Relaxed crystal structures

CaTa2CN2 (P63/mmc), relaxed in r2SCAN:
{"group": "P6_3/mmc", "cell": {"a": 3.169, "c": 16.191}, "sites": [["C", "2a", 0, 0, 0], ["Ta", "4f", "1/3", "2/3", 0.5759], ["Ca", "2b", 0, 0, 0.25], ["N", "4f", "1/3", "2/3", 0.1513]]}

CaNb2CN2 (P63/mmc), relaxed in r2SCAN:
{"group": "P6_3/mmc", "cell": {"a": 3.178, "c": 16.231}, "sites": [["C", "2a", 0, 0, 0], ["Nb", "4f", "1/3", "2/3", 0.5763], ["Ca", "2b", 0, 0, 0.25], ["N", "4f", "1/3", "2/3", 0.1519]]}

CaNb2CN2 (P-3m1), relaxed in r2SCAN:
{"group": "P-3m1", "cell": {"a": 3.187, "c": 8.073}, "sites": [["C", "1a", 0, 0, 0], ["Nb", "2d", "1/3", "2/3", 0.847], ["Ca", "1b", 0, 0, 0.5], ["N", "2d", "1/3", "2/3", 0.3054]]}

CaMo2C3 (P63/mmc), relaxed in PBEsol:
{"group": "P6_3/mmc", "cell": {"a": 3.114, "c": 16.294}, "sites": [["C", "2a", 0, 0, 0], ["Mo", "4f", "1/3", "2/3", 0.5776], ["Ca", "2b", 0, 0, 0.25], ["C", "4f", "1/3", "2/3", 0.1468]]}

SrNb2CN2 (P63/mmc), relaxed in r2SCAN:
{"group": "P6_3/mmc", "cell": {"a": 3.216, "c": 16.785}, "sites": [["C", "2a", 0, 0, 0], ["Nb", "4f", "1/3", "2/3", 0.5733], ["Sr", "2b", 0, 0, 0.25], ["N", "4f", "1/3", "2/3", 0.1455]]}

NaNb2CS2 (P63/mmc), relaxed in PBEsol:
{"group": "P6_3/mmc", "cell": {"a": 3.339, "c": 19.054}, "sites": [["C", "2a", 0, 0, 0], ["Nb", "4f", "1/3", "2/3", 0.5586], ["Na", "2b", 0, 0, 0.25], ["S", "4f", "1/3", "2/3", 0.1447]]}

NaNb2CN2 (P63/mmc), relaxed in r2SCAN:
{"group": "P6_3/mmc", "cell": {"a": 3.137, "c": 16.553}, "sites": [["C", "2a", 0, 0, 0], ["Nb", "4f", "1/3", "2/3", 0.5797], ["Na", "2b", 0, 0, 0.25], ["N", "4f", "1/3", "2/3", 0.1455]]}

CaNb2CN2 (P63/mmc), relaxed in r2SCAN:
{"group": "P6_3/mmc", "cell": {"a": 3.194, "c": 16.406}, "sites": [["Ca", "2a", 0, 0, 0], ["Nb", "4f", "1/3", "2/3", 0.1683], ["C", "2b", 0, 0, 0.25], ["N", "4f", "1/3", "2/3", 0.5969]]}

MgV2CN2 (P63/mmc), relaxed in PBEsol:
{"group": "P6_3/mmc", "cell": {"a": 2.907, "c": 14.776}, "sites": [["C", "2a", 0, 0, 0], ["V", "4f", "1/3", "2/3", 0.5775], ["Mg", "2b", 0, 0, 0.25], ["N", "4f", "1/3", "2/3", 0.1562]]}

NaNb2CO2 (P63/mmc), relaxed in r2SCAN:
{"group": "P6_3/mmc", "cell": {"a": 3.129, "c": 16.243}, "sites": [["C", "2a", 0, 0, 0], ["Nb", "4f", "1/3", "2/3", 0.5725], ["Na", "2b", 0, 0, 0.25], ["O", "4f", "1/3", "2/3", 0.1523]]}

CaNb2CN2 (R-3m), relaxed in r2SCAN:
{"group": "R-3m", "cell": {"a": 3.129, "c": 24.957}, "sites": [["C", "3a", 0, 0, 0], ["Nb", "6c", 0, 0, 0.2816], ["Ca", "3b", 0, 0, 0.5], ["N", "6c", 0, 0, 0.1033]]}
